Relaxed crystal structures

Mo2PtP (C2/m), relaxed in r2SCAN:
{"group": "C2/m", "cell": {"a": 11.301, "b": 9.221, "c": 4.879, "beta": 114.02}, "sites": [["Mo", "4e", 0.25, 0.25, 0], ["Mo", "4g", 0, 0.1421, 0], ["Mo", "4i", 0.1342, 0, 0.6284], ["Mo", "4i", 0.4126, 0, 0.1439], ["Pt", "8j", 0.1503, 0.3501, 0.3884], ["P", "4h", 0, 0.2256, 0.5], ["P", "4i", 0.2024, 0, 0.1891]]}

Mo2NiSb (C2/m), relaxed in r2SCAN:
{"group": "C2/m", "cell": {"a": 11.741, "b": 8.878, "c": 5.406, "beta": 116.01}, "sites": [["Mo", "4e", 0.25, 0.25, 0], ["Mo", "4g", 0, 0.1608, 0], ["Mo", "4i", 0.1425, 0, 0.6717], ["Mo", "4i", 0.4265, 0, 0.106], ["Ni", "8j", 0.1607, 0.3473, 0.3416], ["Sb", "4h", 0, 0.2607, 0.5], ["Sb", "4i", 0.216, 0, 0.2478]]}

Mo2PtAs (C2/m), relaxed in r2SCAN:
{"group": "C2/m", "cell": {"a": 11.632, "b": 9.275, "c": 5.07, "beta": 115.37}, "sites": [["Mo", "4e", 0.25, 0.25, 0], ["Mo", "4g", 0, 0.1407, 0], ["Mo", "4i", 0.1305, 0, 0.6312], ["Mo", "4i", 0.421, 0, 0.1349], ["Pt", "8j", 0.1563, 0.3504, 0.3696], ["As", "4h", 0, 0.2401, 0.5], ["As", "4i", 0.2062, 0, 0.192]]}

Mo2NiAs (C2/m), relaxed in r2SCAN:
{"group": "C2/m", "cell": {"a": 11.462, "b": 8.681, "c": 4.954, "beta": 114.81}, "sites": [["Mo", "4e", 0.25, 0.25, 0], ["Mo", "4g", 0, 0.1584, 0], ["Mo", "4i", 0.1347, 0, 0.6387], ["Mo", "4i", 0.424, 0, 0.1255], ["Ni", "8j", 0.1614, 0.3504, 0.3845], ["As", "4h", 0, 0.2571, 0.5], ["As", "4i", 0.2073, 0, 0.2167]]}

Mo2RuP (C2/m), relaxed in r2SCAN:
{"group": "C2/m", "cell": {"a": 11.659, "b": 8.574, "c": 4.863, "beta": 112.43}, "sites": [["Mo", "4e", 0.25, 0.25, 0], ["Mo", "4g", 0, 0.1525, 0], ["Mo", "4i", 0.1341, 0, 0.6163], ["Mo", "4i", 0.4197, 0, 0.1307], ["Ru", "8j", 0.1533, 0.3496, 0.4026], ["P", "4h", 0, 0.239, 0.5], ["P", "4i", 0.2027, 0, 0.1922]]}

Mo2CuP (C2/m), relaxed in r2SCAN:
{"group": "C2/m", "cell": {"a": 11.538, "b": 8.413, "c": 4.77, "beta": 112.39}, "sites": [["Mo", "4e", 0.25, 0.25, 0], ["Mo", "4g", 0, 0.1634, 0], ["Mo", "4i", 0.1317, 0, 0.6252], ["Mo", "4i", 0.4244, 0, 0.156], ["Cu", "8j", 0.1627, 0.3533, 0.4056], ["P", "4h", 0, 0.253, 0.5], ["P", "4i", 0.1984, 0, 0.1911]]}
